Relaxed structures from a DFT study of atomic O adsorbed on Mo(321) precovered with 16.2 Si per nm²

They can include metastable forms and reference structures, such as a clean host or a free molecule. Learned potentials proposed many of the starting structures, and made any amorphous part.

A slab (Mo66OSi18), relaxed in rev-vdW-DF2 with the first 30 atoms held:
85
Lattice="9.9571 0 0 -1.9914 11.1768 0 0 0 25" pbc="T T F"
Mo 0 0 6
Mo 7.966 1.863 6
Mo 5.974 3.726 6
Mo 3.983 5.588 6
Mo 1.991 7.451 6
Mo 0 9.314 6
Mo 2.987 0.532 6.841
Mo 0.996 2.395 6.841
Mo 8.961 4.258 6.841
Mo 6.97 6.121 6.841
Mo 4.978 7.983 6.841
Mo 2.987 9.846 6.841
Mo 5.974 1.065 7.683
Mo 3.983 2.927 7.683
Mo 1.991 4.79 7.683
Mo 0 6.653 7.683
Mo 7.966 8.516 7.683
Mo 5.974 10.379 7.683
Mo 8.961 1.597 8.525
Mo 6.97 3.46 8.525
Mo 4.978 5.322 8.525
Mo 2.987 7.185 8.525
Mo 0.996 9.048 8.525
Mo -0.996 10.911 8.525
Mo 3.983 0.266 9.366
Mo 1.991 2.129 9.366
Mo 0 3.992 9.366
Mo 7.966 5.854 9.366
Mo 5.974 7.717 9.366
Mo 3.983 9.58 9.366
Mo 6.972 0.798 10.195
Mo 4.975 2.658 10.181
Mo 2.987 4.522 10.19
Mo 1.006 6.396 10.229
Mo -0.992 8.247 10.204
Mo 6.972 10.121 10.2
Mo 7.999 3.174 11.038
Mo 6.018 5.043 11.042
Mo 4.003 6.914 11.04
Mo 0.033 10.627 11.041
Mo 0.048 1.311 11.055
Mo 2.018 8.78 11.058
Mo 3.002 1.825 11.913
Mo 1.001 3.722 11.877
Mo -0.973 5.568 11.903
Mo 6.997 7.446 11.871
Mo 5.006 9.305 11.88
Mo 3.018 11.165 11.903
Mo 7.978 0.526 12.698
Mo 5.967 2.398 12.666
Mo 3.976 4.237 12.661
Mo 0.006 7.972 12.727
Mo 7.956 9.82 12.735
Mo 2.006 6.091 12.751
Mo 8.989 2.927 13.509
Mo 4.998 6.599 13.46
Mo 1.022 1.024 13.589
Mo 7 4.766 13.556
Mo 3.068 8.482 13.592
Mo 1.074 10.358 13.606
Mo 1.997 3.447 14.356
Mo 7.963 7.2 14.375
Mo 4.065 11.014 14.369
Mo 3.975 1.637 14.471
Mo -0.035 5.296 14.506
Mo 5.939 8.957 14.452
Si 8.948 0.159 14.984
Si 6.852 2.163 15.042
Si 5.003 4.011 14.958
Si 1.085 7.652 14.957
Si -0.841 9.649 15.007
Si 3.68 6.991 15.649
Si 6.023 6.236 15.815
Si 2.071 10.534 15.924
Si 0.474 2.075 15.957
Si 8.534 3.449 16.059
Si 2.1 5.221 16.152
Si 4.018 9.225 16.357
Si 2.575 1.286 16.637
Si 8.29 5.77 16.569
Si 7.729 8.61 16.572
Si 3.573 3.393 16.726
Si 6.067 10.317 16.966
Si 0.478 6.666 17.063
O 1.22 11.044 17.307

A slab (Mo66OSi18), relaxed in rev-vdW-DF2 with the first 30 atoms held:
85
Lattice="9.9571 0 0 -1.9914 11.1768 0 0 0 25" pbc="T T F"
Mo 0 0 6
Mo 7.966 1.863 6
Mo 5.974 3.726 6
Mo 3.983 5.588 6
Mo 1.991 7.451 6
Mo 0 9.314 6
Mo 2.987 0.532 6.841
Mo 0.996 2.395 6.841
Mo 8.961 4.258 6.841
Mo 6.97 6.121 6.841
Mo 4.978 7.983 6.841
Mo 2.987 9.846 6.841
Mo 5.974 1.065 7.683
Mo 3.983 2.927 7.683
Mo 1.991 4.79 7.683
Mo 0 6.653 7.683
Mo 7.966 8.516 7.683
Mo 5.974 10.379 7.683
Mo 8.961 1.597 8.525
Mo 6.97 3.46 8.525
Mo 4.978 5.322 8.525
Mo 2.987 7.185 8.525
Mo 0.996 9.048 8.525
Mo -0.996 10.911 8.525
Mo 3.983 0.266 9.366
Mo 1.991 2.129 9.366
Mo 0 3.992 9.366
Mo 7.966 5.854 9.366
Mo 5.974 7.717 9.366
Mo 3.983 9.58 9.366
Mo 6.976 0.797 10.181
Mo 4.979 2.663 10.171
Mo 2.986 4.53 10.195
Mo 1.01 6.384 10.229
Mo -0.991 8.246 10.196
Mo 6.967 10.11 10.2
Mo 7.995 3.192 11.043
Mo 2.038 8.762 11.044
Mo 0.028 10.632 11.029
Mo 0.041 1.324 11.063
Mo 6.021 5.053 11.061
Mo 4.019 6.908 11.079
Mo 3.001 1.841 11.896
Mo 1.011 3.711 11.884
Mo -0.973 5.56 11.912
Mo 7.009 7.415 11.914
Mo 5 9.283 11.878
Mo 2.996 11.16 11.883
Mo 5.952 2.393 12.627
Mo 3.981 4.252 12.642
Mo 7.956 0.532 12.677
Mo 0.028 7.96 12.668
Mo 7.975 9.845 12.711
Mo 2.017 6.074 12.791
Mo 1.05 10.364 13.499
Mo 1.04 1.048 13.562
Mo 8.946 2.874 13.552
Mo 5.038 6.611 13.631
Mo 3.017 8.487 13.628
Mo 7.027 4.747 13.652
Mo 8.05 7.308 14.345
Mo 5.979 9.026 14.337
Mo 2.09 3.439 14.412
Mo 4.005 10.903 14.393
Mo 4.006 1.596 14.461
Mo 0.039 5.225 14.452
Si 4.911 4.07 14.938
Si 0.965 7.615 14.94
Si 8.981 0.235 14.956
Si 6.646 2.109 15.005
Si -0.919 9.694 15.078
Si 0.211 2.455 15.786
Si 3.625 7.035 15.758
Si 1.218 10.814 15.978
Si 6.124 6.898 16.133
Si 2.04 5.303 16.235
Si 8.107 5.577 16.249
Si 3.431 9.306 16.286
Si 8.075 3.245 16.422
Si 2.296 1.701 16.589
Si 5.509 10.54 16.622
Si 7.326 8.911 16.714
Si 3.621 3.587 16.89
Si 0.193 6.619 16.989
O 2.045 9.878 17.098

A slab (Mo66OSi18), relaxed in rev-vdW-DF2 with the first 30 atoms held:
85
Lattice="9.9571 0 0 -1.9914 11.1768 0 0 0 25" pbc="T T F"
Mo 0 0 6
Mo 7.966 1.863 6
Mo 5.974 3.726 6
Mo 3.983 5.588 6
Mo 1.991 7.451 6
Mo 0 9.314 6
Mo 2.987 0.532 6.841
Mo 0.996 2.395 6.841
Mo 8.961 4.258 6.841
Mo 6.97 6.121 6.841
Mo 4.978 7.983 6.841
Mo 2.987 9.846 6.841
Mo 5.974 1.065 7.683
Mo 3.983 2.927 7.683
Mo 1.991 4.79 7.683
Mo 0 6.653 7.683
Mo 7.966 8.516 7.683
Mo 5.974 10.379 7.683
Mo 8.961 1.597 8.525
Mo 6.97 3.46 8.525
Mo 4.978 5.322 8.525
Mo 2.987 7.185 8.525
Mo 0.996 9.048 8.525
Mo -0.996 10.911 8.525
Mo 3.983 0.266 9.366
Mo 1.991 2.129 9.366
Mo 0 3.992 9.366
Mo 7.966 5.854 9.366
Mo 5.974 7.717 9.366
Mo 3.983 9.58 9.366
Mo 6.977 0.797 10.191
Mo 4.978 2.661 10.174
Mo 2.983 4.52 10.189
Mo 0.998 6.388 10.222
Mo -0.991 8.248 10.216
Mo 6.972 10.121 10.208
Mo 7.999 3.182 11.038
Mo 6.024 5.043 11.04
Mo 4 6.915 11.035
Mo 2.021 8.768 11.048
Mo 0.024 10.639 11.05
Mo 0.046 1.316 11.069
Mo 3.002 1.838 11.914
Mo 1.006 3.708 11.894
Mo -0.97 5.571 11.923
Mo 6.995 7.436 11.863
Mo 4.994 9.294 11.875
Mo 3.025 11.164 11.866
Mo 3.985 4.25 12.643
Mo 7.988 0.533 12.7
Mo 5.971 2.399 12.655
Mo 1.994 6.081 12.748
Mo 0.01 7.972 12.737
Mo 7.943 9.815 12.738
Mo 8.987 2.918 13.534
Mo 4.986 6.612 13.455
Mo 1.073 10.361 13.492
Mo 7.011 4.771 13.589
Mo 3.036 8.468 13.611
Mo 1.025 1.04 13.719
Mo 4.008 10.951 14.327
Mo 4.032 1.614 14.426
Mo 2.068 3.503 14.398
Mo 7.993 7.237 14.384
Mo 5.959 8.951 14.445
Mo -0.007 5.264 14.537
Si 4.989 4.023 14.923
Si 8.929 0.146 14.994
Si 6.824 2.029 15.001
Si 1.101 7.534 14.965
Si -0.77 9.789 15.033
Si 3.712 7.037 15.708
Si 6.02 6.281 15.77
Si 0.312 2.53 15.862
Si 1.924 10.521 15.891
Si 8.213 3.501 16.1
Si 2.247 5.223 16.285
Si 4.002 9.306 16.341
Si 2.349 1.286 16.352
Si 7.828 8.656 16.545
Si 8.212 5.807 16.556
Si 3.665 3.253 16.736
Si 6.113 10.293 16.964
Si 0.288 6.816 17.153
O 1.443 5.69 17.693

A slab (Mo66OSi18), relaxed in rev-vdW-DF2 with the first 30 atoms held:
85
Lattice="9.9571 0 0 -1.9914 11.1768 0 0 0 25" pbc="T T F"
Mo 0 0 6
Mo 7.966 1.863 6
Mo 5.974 3.726 6
Mo 3.983 5.588 6
Mo 1.991 7.451 6
Mo 0 9.314 6
Mo 2.987 0.532 6.841
Mo 0.996 2.395 6.841
Mo 8.961 4.258 6.841
Mo 6.97 6.121 6.841
Mo 4.978 7.983 6.841
Mo 2.987 9.846 6.841
Mo 5.974 1.065 7.683
Mo 3.983 2.927 7.683
Mo 1.991 4.79 7.683
Mo 0 6.653 7.683
Mo 7.966 8.516 7.683
Mo 5.974 10.379 7.683
Mo 8.961 1.597 8.525
Mo 6.97 3.46 8.525
Mo 4.978 5.322 8.525
Mo 2.987 7.185 8.525
Mo 0.996 9.048 8.525
Mo -0.996 10.911 8.525
Mo 3.983 0.266 9.366
Mo 1.991 2.129 9.366
Mo 0 3.992 9.366
Mo 7.966 5.854 9.366
Mo 5.974 7.717 9.366
Mo 3.983 9.58 9.366
Mo 6.974 0.799 10.186
Mo 4.978 2.663 10.172
Mo 2.985 4.525 10.192
Mo 1.002 6.391 10.225
Mo -0.991 8.245 10.214
Mo 6.972 10.116 10.21
Mo 8 3.179 11.036
Mo 6.02 5.053 11.046
Mo 4.006 6.918 11.046
Mo 2.023 8.766 11.049
Mo 0.022 10.634 11.049
Mo 0.046 1.313 11.066
Mo 3.004 1.829 11.901
Mo 1.005 3.715 11.887
Mo -0.966 5.563 11.918
Mo 6.998 7.435 11.879
Mo 4.999 9.3 11.875
Mo 3.019 11.162 11.862
Mo 3.99 4.255 12.64
Mo 7.981 0.525 12.691
Mo 5.973 2.399 12.662
Mo 0.013 7.97 12.743
Mo 7.953 9.819 12.744
Mo 2.002 6.078 12.765
Mo 8.982 2.914 13.529
Mo 5.001 6.645 13.494
Mo 1.076 10.359 13.509
Mo 7.015 4.768 13.586
Mo 3.042 8.471 13.595
Mo 1.016 1.025 13.699
Mo 2.063 3.449 14.346
Mo 3.988 10.959 14.319
Mo 4.026 1.612 14.402
Mo 7.997 7.219 14.368
Mo 6.015 8.989 14.453
Mo 0 5.256 14.564
Si 4.965 4.016 14.931
Si 8.913 0.218 14.997
Si 6.852 2.034 15.014
Si 1.093 7.604 14.977
Si -0.781 9.787 15.052
Si 3.609 6.988 15.69
Si 6.041 6.162 15.765
Si 0.269 2.568 15.856
Si 1.908 10.579 15.932
Si 8.184 3.629 16.071
Si 2.179 5.176 16.186
Si 2.29 1.294 16.304
Si 4.149 9.535 16.372
Si 7.815 8.604 16.547
Si 8.286 5.971 16.636
Si 3.58 3.268 16.741
O 3.797 8.037 17.021
Si 6.273 10.349 17.018
Si 0.575 6.616 17.099
